Relaxed structures: Pm-3m KZnF3(110) on Cmc21 Sr2Nb2O7(010)

1 cell of KZnF3(110) on 1 of Sr2Nb2O7(010), with [001] along [100]; the film is strained by +0.1% and −1.8% in the plane and +0.8% along its normal. The learned potential PET-MAD placed the film on the substrate, for up to three pairs of terminations. DFT then relaxed up to 6 Å on each side of the interface, with the rest of the substrate held and the rest of the film rigid, and the same atoms of each slab alone.

The interface (21 F, 7 K, 8 Nb, 28 O, 8 Sr and 7 Zn atoms), relaxed in r2SCAN+rVV10:
79
Lattice="3.9609 0 0 0 5.7132 0 0 0 60.48" pbc="T T F"
O 0.002 1.044 7.233
O 0.003 3.892 7.611
Sr 1.982 2.408 7.922
Nb 0.004 5.456 8.504
O 1.982 5.666 8.886
O 0.002 1.749 9.913
O 0.002 4.607 10.458
Nb 0.012 2.877 11.369
Sr 1.985 0.021 11.521
O 1.982 2.993 11.603
O 0 1.424 12.71
O 0 4.28 13.126
O 1.98 0.142 14.221
Sr 1.98 2.875 14.295
Nb 0 0.006 14.472
O 0 1.74 15.39
O 0 4.558 15.892
O 1.98 2.883 16.945
Nb 0 2.689 17.247
O 0 1.18 18.259
Sr 1.98 5.352 18.415
O 0 3.9 18.66
O 1.98 1.043 20.501
Sr 0 2.495 20.747
O 1.98 4.036 20.903
Nb 1.98 5.546 21.915
O 0 0.026 22.217
O 1.98 1.701 23.269
O 1.98 4.597 23.772
Nb 1.98 2.863 24.69
Sr 0 0.018 24.867
O 0 2.998 24.941
O 1.98 1.424 26.036
O 1.98 4.28 26.452
O 3.96 0.133 27.558
Sr 3.959 2.879 27.634
Nb 1.98 0.021 27.789
O 1.979 1.744 28.7
O 1.98 4.594 29.24
O 3.959 2.831 30.266
Nb 1.978 2.628 30.641
Sr 3.958 5.306 31.249
O 1.978 1.063 31.514
O 1.978 3.877 31.98
F 3.952 5.578 33.641
K 1.97 4.234 34.662
Zn 3.949 1.271 34.908
F 1.969 1.514 34.851
F 3.949 2.862 36.09
F 3.948 5.693 36.411
K 1.967 1.309 37.724
F 1.967 4.103 37.701
Zn 3.947 4.143 37.682
F 3.947 2.709 39.127
F 3.947 5.566 39.127
F 1.966 1.281 40.566
Zn 3.947 1.281 40.566
K 1.966 4.137 40.566
F 3.947 2.709 42.004
F 3.947 5.566 42.004
K 1.966 1.281 43.442
F 1.966 4.137 43.442
Zn 3.947 4.137 43.442
F 3.947 2.709 44.88
F 3.947 5.566 44.88
F 1.966 1.281 46.318
Zn 3.947 1.281 46.318
K 1.966 4.137 46.318
F 3.947 2.709 47.757
F 3.947 5.566 47.757
K 1.967 1.324 49.172
F 1.968 4.114 49.198
Zn 3.947 4.139 49.2
F 3.946 5.698 50.472
F 3.945 2.822 50.769
Zn 3.947 1.249 52.02
F 1.966 1.598 52.12
K 1.964 4.3 52.137
F 3.944 5.527 53.228

The strained slab of Pm-3m KZnF3(110) alone (21 F, 7 K and 7 Zn atoms), relaxed in r2SCAN+rVV10:
35
Lattice="3.9609 0 0 0 5.7132 0 0 0 33.6" pbc="T T F"
F 3.941 5.518 7.028
F 1.961 1.574 8.133
K 1.961 4.28 8.09
Zn 3.942 1.236 8.234
F 3.942 2.822 9.463
F 3.943 5.69 9.783
F 1.963 4.098 11.047
Zn 3.943 4.129 11.041
K 1.963 1.31 11.076
F 3.943 2.699 12.487
F 3.943 5.555 12.487
F 1.963 1.27 13.925
Zn 3.943 1.27 13.925
K 1.963 4.127 13.925
F 3.943 2.699 15.363
F 3.943 5.555 15.363
K 1.963 1.27 16.801
F 1.963 4.127 16.801
Zn 3.943 4.127 16.801
F 3.943 2.699 18.239
F 3.943 5.555 18.239
F 1.963 1.27 19.678
Zn 3.943 1.27 19.678
K 1.963 4.127 19.678
F 3.943 2.699 21.116
F 3.943 5.555 21.116
K 1.963 1.313 22.531
F 1.965 4.103 22.557
Zn 3.943 4.129 22.559
F 3.943 5.688 23.831
F 3.942 2.811 24.128
Zn 3.943 1.238 25.38
F 1.962 1.588 25.479
K 1.96 4.29 25.496
F 3.941 5.516 26.587
